Relaxed structures from a DFT study of C at the coincidence interface of Rh(111) with two sheets of graphene

They can include metastable forms and reference structures, such as a clean host or a free molecule. Learned potentials proposed many of the starting structures, and made any amorphous part.

A slab (C64Rh91), relaxed in r2SCAN+rVV10 with the first 45 atoms held:
155
Lattice="9.3746 2.3196 0 -6.6962 6.9589 0 0 0 32.23" pbc="T T F"
C -3.356 3.497 9.67
C 5.347 3.485 9.67
C 4 3.873 9.671
C 6.356 4.457 9.671
C 3.663 5.233 9.67
C 4.673 6.205 9.671
C 5.68 2.144 9.925
C 3.005 2.914 9.928
C 7.684 4.075 9.928
C -2.361 4.456 9.925
C 2.336 5.615 9.925
C 4.34 7.546 9.928
C 4.676 1.186 10.109
C 3.344 1.572 10.128
C 7.012 1.767 10.12
C -0.698 2.72 10.128
C 8.012 2.727 10.109
C 1.674 3.304 10.109
C -1.03 4.066 10.109
C 1.343 4.65 10.12
C -2.7 5.798 10.12
C -4.032 6.185 10.109
C 2.008 6.963 10.109
C 3.008 7.923 10.128
C 2.346 0.584 10.385
C 0.992 0.979 10.434
C 0.657 2.349 10.385
C 9.347 2.323 10.385
C -0.012 5.023 10.369
C -0.347 6.391 10.406
C -1.7 6.785 10.369
C 0.67 7.366 10.369
Rh 0.968 2.531 12.643
Rh 9.034 2.502 12.643
Rh -0.329 4.842 12.638
Rh -4.348 7.182 12.643
Rh -1.699 7.15 12.638
Rh 0.985 7.182 12.638
Rh -1.703 2.513 12.715
Rh 3.668 2.546 12.715
Rh 6.334 2.536 12.712
Rh -3.027 4.827 12.712
Rh 5.01 4.845 12.739
Rh 2.348 4.853 12.712
Rh 3.69 7.157 12.715
C 5.261 3.438 6.529
C 4.926 4.792 6.495
C 3.586 5.178 6.531
C 5.931 5.759 6.52
C 4.256 2.472 6.586
C 2.917 2.859 6.607
C -2.105 3.052 6.569
C 6.6 3.052 6.574
C -1.102 4.018 6.639
C 7.604 4.018 6.589
C 2.582 4.212 6.587
C -3.779 4.792 6.572
C -2.776 5.757 6.641
C 3.251 6.532 6.578
C 1.913 6.918 6.646
C 4.256 7.498 6.593
C 0.238 8.658 6.644
C -0.432 1.313 6.655
C 1.913 1.893 6.667
C 0.573 2.279 6.671
C 0.238 3.632 6.665
C 1.243 4.598 6.651
C -1.436 5.371 6.665
C 0.908 5.952 6.672
C -0.432 6.338 6.696
C -5.453 6.531 6.658
C -3.11 7.111 6.667
C -4.449 7.498 6.673
C -0.766 7.692 6.671
C -2.106 8.079 6.651
C 1.577 8.271 6.662
C 2.582 9.238 6.666
Rh 5.012 1.739 14.85
Rh -1.675 4.08 14.85
Rh 0.987 4.06 14.84
Rh -3.033 6.403 14.84
Rh -0.346 6.392 14.841
Rh 2.319 6.397 14.85
Rh 1.006 8.713 14.84
Rh -0.337 1.749 14.86
Rh 2.325 1.746 14.86
Rh 3.661 4.064 14.859
Rh 6.362 4.068 14.859
Rh -5.705 6.401 14.86
Rh 5.008 6.404 14.859
Rh 0.992 0.98 17.025
Rh 3.677 0.979 17.02
Rh -3.028 3.3 17.02
Rh -0.35 3.305 17.02
Rh 2.332 3.3 17.023
Rh 5.011 3.301 17.02
Rh 7.687 3.3 17.023
Rh -4.365 5.618 17.023
Rh -1.687 5.619 17.014
Rh 0.992 5.618 17.014
Rh 3.671 5.617 17.02
Rh -0.347 7.939 17.014
Rh 2.327 7.934 17.02
Rh -1.684 2.524 19.218
Rh 0.991 2.525 19.221
Rh 3.668 2.526 19.218
Rh 6.352 2.523 19.214
Rh 9.031 2.527 19.221
Rh -0.348 4.845 19.213
Rh 2.328 4.846 19.214
Rh 5.01 4.846 19.211
Rh -3.023 4.85 19.214
Rh -4.365 7.168 19.221
Rh -1.686 7.167 19.213
Rh 0.994 7.165 19.213
Rh 3.673 7.169 19.218
Rh -0.347 1.754 21.417
Rh 2.334 1.755 21.417
Rh 5.012 1.754 21.412
Rh -1.685 4.073 21.412
Rh 0.994 4.075 21.413
Rh 3.673 4.074 21.412
Rh 6.35 4.073 21.412
Rh -5.702 6.392 21.417
Rh -3.022 6.392 21.412
Rh -0.345 6.393 21.411
Rh 2.333 6.393 21.412
Rh 5.012 6.392 21.412
Rh 0.993 8.712 21.413
Rh 0.994 0.981 23.585
Rh 3.673 0.981 23.584
Rh -3.024 3.301 23.583
Rh -0.346 3.302 23.584
Rh 2.333 3.301 23.585
Rh 5.011 3.3 23.583
Rh 7.689 3.3 23.585
Rh -4.362 5.62 23.585
Rh -1.684 5.62 23.585
Rh 0.993 5.621 23.585
Rh 3.672 5.621 23.583
Rh -0.346 7.939 23.585
Rh 2.332 7.939 23.584
Rh -1.686 2.528 25.733
Rh 0.993 2.529 25.733
Rh 3.671 2.529 25.733
Rh 6.349 2.529 25.733
Rh 9.028 2.529 25.733
Rh -3.025 4.848 25.733
Rh -0.347 4.848 25.734
Rh 2.332 4.849 25.733
Rh 5.01 4.848 25.733
Rh -4.365 7.168 25.733
Rh -1.687 7.168 25.734
Rh 0.993 7.168 25.734
Rh 3.672 7.168 25.733

A slab (C65Rh91), relaxed in r2SCAN+rVV10 with the first 45 atoms held:
156
Lattice="9.3746 2.3196 0 -6.6962 6.9589 0 0 0 32.23" pbc="T T F"
C -3.356 3.497 9.67
C 5.347 3.485 9.67
C 4 3.873 9.671
C 6.356 4.457 9.671
C 3.663 5.233 9.67
C 4.673 6.205 9.671
C 5.68 2.144 9.925
C 3.005 2.914 9.928
C 7.684 4.075 9.928
C -2.361 4.456 9.925
C 2.336 5.615 9.925
C 4.34 7.546 9.928
C 4.676 1.186 10.109
C 3.344 1.572 10.128
C 7.012 1.767 10.12
C -0.698 2.72 10.128
C 8.012 2.727 10.109
C 1.674 3.304 10.109
C -1.03 4.066 10.109
C 1.343 4.65 10.12
C -2.7 5.798 10.12
C -4.032 6.185 10.109
C 2.008 6.963 10.109
C 3.008 7.923 10.128
C 2.346 0.584 10.385
C 0.992 0.979 10.434
C 0.657 2.349 10.385
C 9.347 2.323 10.385
C -0.012 5.023 10.369
C -0.347 6.391 10.406
C -1.7 6.785 10.369
C 0.67 7.366 10.369
Rh 0.968 2.531 12.643
Rh 9.034 2.502 12.643
Rh -0.329 4.842 12.638
Rh -4.348 7.182 12.643
Rh -1.699 7.15 12.638
Rh 0.985 7.182 12.638
Rh -1.703 2.513 12.715
Rh 3.668 2.546 12.715
Rh 6.334 2.536 12.712
Rh -3.027 4.827 12.712
Rh 5.01 4.845 12.739
Rh 2.348 4.853 12.712
Rh 3.69 7.157 12.715
C 4.02 6.916 4.83
C -4.772 5.075 6.129
C 3.476 6.339 6.107
C 5.212 4.628 6.428
C 3.876 4.988 6.393
C -3.141 3.288 6.477
C -3.451 4.633 6.474
C -5.162 6.401 6.518
C 2.17 6.763 6.526
C 5.549 3.28 6.598
C 2.877 4.051 6.62
C -6.494 6.764 6.583
C 1.861 8.106 6.594
C -0.138 1.153 6.73
C -1.479 1.54 6.686
C 4.548 2.315 6.698
C 3.211 2.7 6.727
C -1.813 2.896 6.67
C 6.89 2.896 6.665
C 1.533 4.438 6.725
C -2.482 5.593 6.724
C 1.199 5.798 6.739
C -2.816 6.955 6.746
C -4.161 7.341 6.71
C 0.527 8.499 6.728
C 2.203 1.736 6.793
C 0.865 2.119 6.796
C 0.535 3.477 6.811
C -0.811 3.859 6.798
C -1.144 5.21 6.844
C -0.474 7.534 6.818
C -1.818 7.918 6.789
C -0.14 6.183 6.868
Rh 5.012 1.739 14.85
Rh -1.675 4.08 14.849
Rh 0.987 4.06 14.84
Rh -3.033 6.403 14.84
Rh -0.346 6.392 14.84
Rh 2.319 6.397 14.849
Rh 1.006 8.713 14.84
Rh -0.337 1.749 14.86
Rh 2.325 1.746 14.86
Rh 3.661 4.064 14.858
Rh 6.362 4.068 14.858
Rh -5.705 6.401 14.859
Rh 5.008 6.404 14.858
Rh 0.992 0.98 17.024
Rh 3.676 0.979 17.02
Rh -3.028 3.3 17.02
Rh -0.35 3.305 17.02
Rh 2.332 3.3 17.023
Rh 5.011 3.301 17.02
Rh 7.687 3.3 17.023
Rh -4.365 5.617 17.023
Rh -1.687 5.619 17.014
Rh 0.992 5.618 17.014
Rh 3.671 5.617 17.02
Rh -0.347 7.939 17.013
Rh 2.327 7.934 17.02
Rh -1.684 2.524 19.218
Rh 0.991 2.525 19.221
Rh 3.668 2.526 19.218
Rh 6.352 2.523 19.214
Rh 9.03 2.527 19.22
Rh -0.348 4.845 19.213
Rh 2.328 4.846 19.213
Rh 5.01 4.846 19.211
Rh -3.023 4.85 19.213
Rh -4.365 7.168 19.221
Rh -1.686 7.167 19.213
Rh 0.994 7.165 19.213
Rh 3.672 7.169 19.218
Rh -0.347 1.754 21.417
Rh 2.334 1.755 21.417
Rh 5.012 1.754 21.412
Rh -1.685 4.073 21.412
Rh 0.994 4.075 21.412
Rh 3.673 4.074 21.412
Rh 6.35 4.073 21.412
Rh -5.702 6.392 21.417
Rh -3.022 6.392 21.412
Rh -0.345 6.393 21.411
Rh 2.333 6.393 21.412
Rh 5.012 6.392 21.412
Rh 0.993 8.711 21.412
Rh 0.994 0.981 23.584
Rh 3.673 0.981 23.584
Rh -3.024 3.3 23.582
Rh -0.346 3.302 23.584
Rh 2.333 3.301 23.585
Rh 5.011 3.3 23.583
Rh 7.689 3.3 23.585
Rh -4.363 5.62 23.585
Rh -1.684 5.62 23.585
Rh 0.993 5.621 23.585
Rh 3.672 5.621 23.582
Rh -0.346 7.939 23.585
Rh 2.332 7.939 23.584
Rh -1.687 2.528 25.733
Rh 0.993 2.529 25.733
Rh 3.671 2.529 25.733
Rh 6.348 2.529 25.733
Rh 9.028 2.529 25.733
Rh -3.025 4.847 25.733
Rh -0.347 4.848 25.733
Rh 2.332 4.849 25.733
Rh 5.01 4.848 25.732
Rh -4.365 7.168 25.733
Rh -1.687 7.168 25.734
Rh 0.993 7.168 25.733
Rh 3.672 7.168 25.733

A slab (C64Rh91), relaxed in r2SCAN+rVV10 with the first 45 atoms held:
155
Lattice="9.3746 2.3196 0 -6.6962 6.9589 0 0 0 32.23" pbc="T T F"
C -3.356 3.497 9.67
C 5.347 3.485 9.67
C 4 3.873 9.671
C 6.356 4.457 9.671
C 3.663 5.233 9.67
C 4.673 6.205 9.671
C 5.68 2.144 9.925
C 3.005 2.914 9.928
C 7.684 4.075 9.928
C -2.361 4.456 9.925
C 2.336 5.615 9.925
C 4.34 7.546 9.928
C 4.676 1.186 10.109
C 3.344 1.572 10.128
C 7.012 1.767 10.12
C -0.698 2.72 10.128
C 8.012 2.727 10.109
C 1.674 3.304 10.109
C -1.03 4.066 10.109
C 1.343 4.65 10.12
C -2.7 5.798 10.12
C -4.032 6.185 10.109
C 2.008 6.963 10.109
C 3.008 7.923 10.128
C 2.346 0.584 10.385
C 0.992 0.979 10.434
C 0.657 2.349 10.385
C 9.347 2.323 10.385
C -0.012 5.023 10.369
C -0.347 6.391 10.406
C -1.7 6.785 10.369
C 0.67 7.366 10.369
Rh 0.968 2.531 12.643
Rh 9.034 2.502 12.643
Rh -0.329 4.842 12.638
Rh -4.348 7.182 12.643
Rh -1.699 7.15 12.638
Rh 0.985 7.182 12.638
Rh -1.703 2.513 12.715
Rh 3.668 2.546 12.715
Rh 6.334 2.536 12.712
Rh -3.027 4.827 12.712
Rh 5.01 4.845 12.739
Rh 2.348 4.853 12.712
Rh 3.69 7.157 12.715
C -3.259 3.462 6.549
C 5.446 3.461 6.542
C 5.111 4.815 6.51
C 3.771 5.201 6.535
C -1.585 1.721 6.625
C 4.441 2.495 6.587
C 3.102 2.881 6.602
C -1.92 3.075 6.605
C 6.785 3.075 6.602
C 2.767 4.235 6.583
C -3.594 4.815 6.599
C -4.933 5.201 6.615
C 3.437 6.554 6.592
C -0.247 1.335 6.687
C 2.098 1.916 6.672
C 0.759 2.302 6.689
C 0.424 3.655 6.682
C -0.916 4.041 6.67
C 1.429 4.621 6.656
C -1.251 5.394 6.692
C -2.59 5.78 6.667
C 1.094 5.974 6.684
C -0.246 6.361 6.714
C -5.268 6.554 6.681
C -6.607 6.941 6.695
C 2.099 6.94 6.662
C -2.924 7.134 6.681
C -4.263 7.521 6.686
C -0.581 7.715 6.688
C -1.92 8.101 6.659
C 1.763 8.294 6.689
C 0.424 8.681 6.669
Rh 5.012 1.739 14.85
Rh -1.675 4.08 14.85
Rh 0.987 4.059 14.84
Rh -3.033 6.402 14.84
Rh -0.346 6.392 14.841
Rh 2.319 6.397 14.849
Rh 1.006 8.713 14.84
Rh -0.337 1.749 14.86
Rh 2.325 1.746 14.86
Rh 3.661 4.064 14.859
Rh 6.361 4.068 14.859
Rh -5.705 6.401 14.86
Rh 5.008 6.404 14.859
Rh 0.992 0.98 17.024
Rh 3.677 0.979 17.02
Rh -3.028 3.3 17.02
Rh -0.35 3.305 17.02
Rh 2.332 3.3 17.023
Rh 5.011 3.301 17.02
Rh 7.687 3.3 17.023
Rh -4.365 5.618 17.023
Rh -1.687 5.619 17.014
Rh 0.992 5.618 17.014
Rh 3.671 5.617 17.02
Rh -0.347 7.939 17.014
Rh 2.327 7.934 17.02
Rh -1.684 2.524 19.218
Rh 0.991 2.525 19.221
Rh 3.668 2.526 19.218
Rh 6.352 2.523 19.214
Rh 9.031 2.527 19.22
Rh -0.348 4.845 19.213
Rh 2.328 4.846 19.213
Rh 5.01 4.846 19.211
Rh -3.023 4.85 19.213
Rh -4.365 7.168 19.221
Rh -1.686 7.167 19.213
Rh 0.994 7.165 19.213
Rh 3.672 7.169 19.218
Rh -0.347 1.754 21.417
Rh 2.334 1.755 21.417
Rh 5.012 1.754 21.412
Rh -1.685 4.073 21.412
Rh 0.994 4.075 21.412
Rh 3.673 4.074 21.412
Rh 6.35 4.073 21.412
Rh -5.702 6.392 21.417
Rh -3.022 6.392 21.412
Rh -0.346 6.393 21.411
Rh 2.333 6.393 21.412
Rh 5.012 6.392 21.412
Rh 0.993 8.712 21.412
Rh 0.994 0.981 23.585
Rh 3.673 0.981 23.584
Rh -3.024 3.3 23.583
Rh -0.346 3.302 23.584
Rh 2.333 3.301 23.585
Rh 5.011 3.3 23.583
Rh 7.689 3.3 23.585
Rh -4.362 5.62 23.585
Rh -1.684 5.62 23.585
Rh 0.993 5.621 23.585
Rh 3.672 5.621 23.582
Rh -0.346 7.939 23.585
Rh 2.332 7.939 23.584
Rh -1.687 2.528 25.733
Rh 0.993 2.529 25.733
Rh 3.671 2.529 25.733
Rh 6.348 2.529 25.733
Rh 9.028 2.529 25.733
Rh -3.025 4.847 25.733
Rh -0.347 4.848 25.734
Rh 2.332 4.849 25.733
Rh 5.01 4.848 25.732
Rh -4.365 7.168 25.733
Rh -1.687 7.168 25.734
Rh 0.993 7.168 25.734
Rh 3.672 7.168 25.733

A slab (C65Rh91), relaxed in r2SCAN+rVV10 with the first 45 atoms held:
156
Lattice="9.3746 2.3196 0 -6.6962 6.9589 0 0 0 32.23" pbc="T T F"
C -3.356 3.497 9.67
C 5.347 3.485 9.67
C 4 3.873 9.671
C 6.356 4.457 9.671
C 3.663 5.233 9.67
C 4.673 6.205 9.671
C 5.68 2.144 9.925
C 3.005 2.914 9.928
C 7.684 4.075 9.928
C -2.361 4.456 9.925
C 2.336 5.615 9.925
C 4.34 7.546 9.928
C 4.676 1.186 10.109
C 3.344 1.572 10.128
C 7.012 1.767 10.12
C -0.698 2.72 10.128
C 8.012 2.727 10.109
C 1.674 3.304 10.109
C -1.03 4.066 10.109
C 1.343 4.65 10.12
C -2.7 5.798 10.12
C -4.032 6.185 10.109
C 2.008 6.963 10.109
C 3.008 7.923 10.128
C 2.346 0.584 10.385
C 0.992 0.979 10.434
C 0.657 2.349 10.385
C 9.347 2.323 10.385
C -0.012 5.023 10.369
C -0.347 6.391 10.406
C -1.7 6.785 10.369
C 0.67 7.366 10.369
Rh 0.968 2.531 12.643
Rh 9.034 2.502 12.643
Rh -0.329 4.842 12.638
Rh -4.348 7.182 12.643
Rh -1.699 7.15 12.638
Rh 0.985 7.182 12.638
Rh -1.703 2.513 12.715
Rh 3.668 2.546 12.715
Rh 6.334 2.536 12.712
Rh -3.027 4.827 12.712
Rh 5.01 4.845 12.739
Rh 2.348 4.853 12.712
Rh 3.69 7.157 12.715
C 0.642 2.152 5.839
C 4.993 4.67 6.502
C 3.657 5.062 6.522
C 5.993 5.64 6.521
C -0.312 1.242 6.636
C 1.911 1.792 6.635
C 4.311 2.356 6.604
C 2.987 2.753 6.599
C -2.05 2.935 6.569
C 6.676 2.941 6.605
C 5.327 3.324 6.553
C 0.323 3.441 6.631
C -1.048 3.892 6.627
C 7.662 3.91 6.601
C 2.659 4.101 6.569
C 1.326 4.479 6.627
C -3.711 4.673 6.562
C -2.712 5.633 6.641
C -5.383 6.398 6.631
C 3.317 6.412 6.563
C 1.986 6.796 6.643
C 4.325 7.373 6.574
C -1.366 5.237 6.667
C 0.98 5.818 6.668
C -0.363 6.215 6.709
C -3.056 6.994 6.668
C -4.387 7.364 6.651
C -0.699 7.571 6.7
C -2.04 7.959 6.675
C 1.655 8.16 6.67
C 0.307 8.54 6.676
C 2.661 9.108 6.653
C 0.64 2.163 7.413
Rh 5.012 1.739 14.85
Rh -1.675 4.08 14.85
Rh 0.987 4.06 14.84
Rh -3.033 6.403 14.84
Rh -0.346 6.392 14.841
Rh 2.319 6.397 14.85
Rh 1.006 8.713 14.84
Rh -0.337 1.749 14.86
Rh 2.325 1.747 14.86
Rh 3.661 4.064 14.859
Rh 6.362 4.068 14.859
Rh -5.705 6.401 14.86
Rh 5.008 6.404 14.859
Rh 0.992 0.98 17.025
Rh 3.677 0.979 17.02
Rh -3.028 3.3 17.02
Rh -0.35 3.305 17.02
Rh 2.332 3.3 17.024
Rh 5.011 3.301 17.021
Rh 7.687 3.3 17.023
Rh -4.365 5.618 17.023
Rh -1.687 5.619 17.014
Rh 0.992 5.619 17.015
Rh 3.671 5.617 17.02
Rh -0.347 7.939 17.014
Rh 2.327 7.934 17.02
Rh -1.684 2.524 19.218
Rh 0.991 2.525 19.221
Rh 3.668 2.526 19.218
Rh 6.352 2.523 19.214
Rh 9.03 2.527 19.221
Rh -0.348 4.845 19.213
Rh 2.327 4.846 19.214
Rh 5.01 4.846 19.211
Rh -3.023 4.85 19.214
Rh -4.365 7.168 19.221
Rh -1.686 7.167 19.213
Rh 0.994 7.165 19.213
Rh 3.672 7.169 19.218
Rh -0.347 1.754 21.417
Rh 2.334 1.755 21.417
Rh 5.012 1.754 21.412
Rh -1.685 4.073 21.412
Rh 0.994 4.075 21.413
Rh 3.673 4.074 21.412
Rh 6.35 4.073 21.412
Rh -5.702 6.392 21.417
Rh -3.022 6.392 21.413
Rh -0.346 6.393 21.411
Rh 2.333 6.393 21.413
Rh 5.012 6.392 21.412
Rh 0.993 8.712 21.413
Rh 0.994 0.981 23.585
Rh 3.673 0.981 23.584
Rh -3.024 3.301 23.583
Rh -0.346 3.302 23.585
Rh 2.333 3.301 23.585
Rh 5.011 3.3 23.583
Rh 7.689 3.3 23.585
Rh -4.363 5.62 23.585
Rh -1.684 5.62 23.585
Rh 0.993 5.621 23.586
Rh 3.672 5.621 23.583
Rh -0.346 7.939 23.585
Rh 2.332 7.939 23.584
Rh -1.687 2.528 25.734
Rh 0.993 2.529 25.733
Rh 3.671 2.529 25.733
Rh 6.348 2.529 25.733
Rh 9.028 2.529 25.733
Rh -3.025 4.848 25.733
Rh -0.347 4.848 25.734
Rh 2.332 4.849 25.733
Rh 5.01 4.848 25.733
Rh -4.365 7.168 25.733
Rh -1.687 7.168 25.734
Rh 0.993 7.168 25.734
Rh 3.671 7.168 25.733

A slab (C64Rh91), relaxed in r2SCAN+rVV10 with the first 45 atoms held:
155
Lattice="9.3746 2.3196 0 -6.6962 6.9589 0 0 0 32.23" pbc="T T F"
C -3.356 3.497 9.67
C 5.347 3.485 9.67
C 4 3.873 9.671
C 6.356 4.457 9.671
C 3.663 5.233 9.67
C 4.673 6.205 9.671
C 5.68 2.144 9.925
C 3.005 2.914 9.928
C 7.684 4.075 9.928
C -2.361 4.456 9.925
C 2.336 5.615 9.925
C 4.34 7.546 9.928
C 4.676 1.186 10.109
C 3.344 1.572 10.128
C 7.012 1.767 10.12
C -0.698 2.72 10.128
C 8.012 2.727 10.109
C 1.674 3.304 10.109
C -1.03 4.066 10.109
C 1.343 4.65 10.12
C -2.7 5.798 10.12
C -4.032 6.185 10.109
C 2.008 6.963 10.109
C 3.008 7.923 10.128
C 2.346 0.584 10.385
C 0.992 0.979 10.434
C 0.657 2.349 10.385
C 9.347 2.323 10.385
C -0.012 5.023 10.369
C -0.347 6.391 10.406
C -1.7 6.785 10.369
C 0.67 7.366 10.369
Rh 0.968 2.531 12.643
Rh 9.034 2.502 12.643
Rh -0.329 4.842 12.638
Rh -4.348 7.182 12.643
Rh -1.699 7.15 12.638
Rh 0.985 7.182 12.638
Rh -1.703 2.513 12.715
Rh 3.668 2.546 12.715
Rh 6.334 2.536 12.712
Rh -3.027 4.827 12.712
Rh 5.01 4.845 12.739
Rh 2.348 4.853 12.712
Rh 3.69 7.157 12.715
C 4.222 2.921 6.548
C 6.566 3.501 6.546
C -3.478 3.888 6.528
C 5.227 3.887 6.498
C 4.892 5.241 6.488
C 3.552 5.628 6.533
C 4.557 1.569 6.624
C -0.466 1.762 6.638
C -1.804 2.148 6.568
C 6.9 2.149 6.623
C 1.879 2.342 6.64
C 0.539 2.728 6.647
C 2.882 3.308 6.572
C -2.139 3.502 6.561
C 0.204 4.081 6.645
C -1.135 4.467 6.633
C 2.548 4.661 6.567
C 1.21 5.047 6.638
C -3.813 5.241 6.598
C -5.152 5.627 6.625
C 3.218 6.98 6.602
C -0.131 0.408 6.668
C 2.213 0.988 6.668
C -1.47 5.821 6.668
C -2.809 6.207 6.655
C 0.874 6.401 6.671
C -0.465 6.788 6.689
C -5.487 6.98 6.675
C 1.879 7.367 6.659
C -3.144 7.561 6.662
C -0.8 8.142 6.651
C 1.543 8.721 6.663
Rh 5.012 1.739 14.85
Rh -1.675 4.08 14.85
Rh 0.987 4.059 14.84
Rh -3.033 6.402 14.84
Rh -0.346 6.392 14.841
Rh 2.319 6.397 14.85
Rh 1.006 8.713 14.84
Rh -0.337 1.749 14.86
Rh 2.325 1.746 14.86
Rh 3.661 4.064 14.859
Rh 6.361 4.068 14.859
Rh -5.705 6.401 14.86
Rh 5.008 6.404 14.859
Rh 0.992 0.98 17.024
Rh 3.676 0.979 17.02
Rh -3.028 3.3 17.02
Rh -0.35 3.305 17.02
Rh 2.332 3.3 17.023
Rh 5.011 3.301 17.02
Rh 7.687 3.3 17.023
Rh -4.365 5.618 17.023
Rh -1.687 5.619 17.014
Rh 0.992 5.618 17.014
Rh 3.671 5.617 17.02
Rh -0.347 7.939 17.014
Rh 2.327 7.934 17.02
Rh -1.684 2.524 19.218
Rh 0.991 2.525 19.221
Rh 3.668 2.526 19.218
Rh 6.352 2.523 19.214
Rh 9.031 2.527 19.22
Rh -0.348 4.845 19.213
Rh 2.328 4.846 19.213
Rh 5.01 4.846 19.211
Rh -3.023 4.85 19.213
Rh -4.365 7.168 19.221
Rh -1.686 7.167 19.213
Rh 0.994 7.165 19.213
Rh 3.672 7.169 19.218
Rh -0.347 1.754 21.417
Rh 2.334 1.755 21.417
Rh 5.012 1.754 21.412
Rh -1.685 4.073 21.412
Rh 0.994 4.075 21.412
Rh 3.673 4.074 21.412
Rh 6.35 4.073 21.412
Rh -5.702 6.392 21.417
Rh -3.022 6.392 21.412
Rh -0.345 6.393 21.411
Rh 2.333 6.393 21.412
Rh 5.012 6.392 21.412
Rh 0.993 8.712 21.412
Rh 0.994 0.981 23.584
Rh 3.673 0.981 23.584
Rh -3.024 3.301 23.582
Rh -0.346 3.302 23.584
Rh 2.333 3.302 23.585
Rh 5.011 3.301 23.583
Rh 7.689 3.3 23.585
Rh -4.363 5.62 23.585
Rh -1.684 5.62 23.585
Rh 0.993 5.621 23.585
Rh 3.672 5.621 23.582
Rh -0.346 7.939 23.585
Rh 2.332 7.94 23.584
Rh -1.687 2.528 25.733
Rh 0.993 2.529 25.733
Rh 3.671 2.529 25.733
Rh 6.348 2.529 25.733
Rh 9.028 2.529 25.733
Rh -3.025 4.848 25.733
Rh -0.347 4.848 25.734
Rh 2.332 4.849 25.733
Rh 5.01 4.848 25.732
Rh -4.365 7.168 25.733
Rh -1.687 7.168 25.734
Rh 0.993 7.168 25.734
Rh 3.672 7.168 25.733

A slab (C65Rh91), relaxed in r2SCAN+rVV10 with the first 45 atoms held:
156
Lattice="9.3746 2.3196 0 -6.6962 6.9589 0 0 0 32.23" pbc="T T F"
C -3.356 3.497 9.67
C 5.347 3.485 9.67
C 4 3.873 9.671
C 6.356 4.457 9.671
C 3.663 5.233 9.67
C 4.673 6.205 9.671
C 5.68 2.144 9.925
C 3.005 2.914 9.928
C 7.684 4.075 9.928
C -2.361 4.456 9.925
C 2.336 5.615 9.925
C 4.34 7.546 9.928
C 4.676 1.186 10.109
C 3.344 1.572 10.128
C 7.012 1.767 10.12
C -0.698 2.72 10.128
C 8.012 2.727 10.109
C 1.674 3.304 10.109
C -1.03 4.066 10.109
C 1.343 4.65 10.12
C -2.7 5.798 10.12
C -4.032 6.185 10.109
C 2.008 6.963 10.109
C 3.008 7.923 10.128
C 2.346 0.584 10.385
C 0.992 0.979 10.434
C 0.657 2.349 10.385
C 9.347 2.323 10.385
C -0.012 5.023 10.369
C -0.347 6.391 10.406
C -1.7 6.785 10.369
C 0.67 7.366 10.369
Rh 0.968 2.531 12.643
Rh 9.034 2.502 12.643
Rh -0.329 4.842 12.638
Rh -4.348 7.182 12.643
Rh -1.699 7.15 12.638
Rh 0.985 7.182 12.638
Rh -1.703 2.513 12.715
Rh 3.668 2.546 12.715
Rh 6.334 2.536 12.712
Rh -3.027 4.827 12.712
Rh 5.01 4.845 12.739
Rh 2.348 4.853 12.712
Rh 3.69 7.157 12.715
C -2.416 7.728 4.834
C 4.858 1.293 6.127
C -2.979 7.249 6.149
C 4.455 2.653 6.358
C -2.575 5.897 6.42
C 3.121 3.017 6.459
C 5.46 3.601 6.487
C -3.58 4.948 6.537
C 5.123 4.953 6.539
C -1.243 5.533 6.521
C -0.531 7.845 6.544
C 2.41 0.705 6.56
C 2.101 2.046 6.591
C -1.907 3.212 6.63
C 6.801 3.215 6.619
C -3.244 3.596 6.573
C -0.906 4.182 6.649
C 2.785 4.369 6.577
C -4.922 5.335 6.635
C 3.785 5.339 6.567
C -0.222 6.504 6.606
C -1.578 1.856 6.705
C 7.136 1.855 6.715
C 0.769 2.44 6.739
C 0.435 3.796 6.705
C 1.446 4.755 6.679
C 1.113 6.111 6.72
C -5.256 6.696 6.739
C 3.456 6.693 6.674
C -0.234 1.473 6.808
C 2.114 7.077 6.775
C 1.778 8.428 6.841
C 0.102 0.122 6.856
Rh 5.012 1.739 14.849
Rh -1.675 4.08 14.85
Rh 0.987 4.059 14.84
Rh -3.033 6.403 14.84
Rh -0.346 6.392 14.84
Rh 2.319 6.397 14.849
Rh 1.006 8.713 14.84
Rh -0.337 1.749 14.86
Rh 2.325 1.746 14.859
Rh 3.661 4.064 14.859
Rh 6.362 4.068 14.859
Rh -5.705 6.401 14.86
Rh 5.008 6.404 14.859
Rh 0.992 0.98 17.025
Rh 3.676 0.979 17.02
Rh -3.028 3.3 17.02
Rh -0.35 3.305 17.02
Rh 2.332 3.3 17.023
Rh 5.011 3.301 17.02
Rh 7.687 3.3 17.023
Rh -4.365 5.618 17.023
Rh -1.687 5.619 17.014
Rh 0.992 5.618 17.014
Rh 3.671 5.617 17.02
Rh -0.347 7.939 17.014
Rh 2.327 7.934 17.02
Rh -1.684 2.524 19.218
Rh 0.991 2.525 19.221
Rh 3.668 2.526 19.218
Rh 6.352 2.523 19.214
Rh 9.031 2.527 19.22
Rh -0.348 4.845 19.213
Rh 2.328 4.846 19.213
Rh 5.01 4.846 19.211
Rh -3.023 4.85 19.213
Rh -4.365 7.168 19.221
Rh -1.686 7.167 19.213
Rh 0.994 7.165 19.213
Rh 3.673 7.169 19.218
Rh -0.347 1.754 21.417
Rh 2.334 1.755 21.417
Rh 5.012 1.754 21.412
Rh -1.685 4.073 21.412
Rh 0.994 4.075 21.412
Rh 3.673 4.074 21.412
Rh 6.35 4.073 21.412
Rh -5.702 6.392 21.417
Rh -3.022 6.392 21.412
Rh -0.345 6.393 21.411
Rh 2.333 6.393 21.412
Rh 5.012 6.392 21.412
Rh 0.993 8.712 21.412
Rh 0.994 0.981 23.584
Rh 3.673 0.981 23.584
Rh -3.024 3.3 23.583
Rh -0.346 3.302 23.584
Rh 2.333 3.301 23.585
Rh 5.011 3.3 23.583
Rh 7.689 3.3 23.585
Rh -4.363 5.62 23.585
Rh -1.684 5.62 23.585
Rh 0.993 5.621 23.585
Rh 3.672 5.621 23.582
Rh -0.346 7.939 23.585
Rh 2.332 7.939 23.584
Rh -1.686 2.528 25.733
Rh 0.993 2.529 25.733
Rh 3.671 2.529 25.733
Rh 6.348 2.529 25.733
Rh 9.028 2.529 25.733
Rh -3.025 4.848 25.733
Rh -0.347 4.848 25.734
Rh 2.332 4.849 25.733
Rh 5.01 4.848 25.732
Rh -4.365 7.168 25.733
Rh -1.687 7.168 25.734
Rh 0.993 7.168 25.734
Rh 3.672 7.168 25.733
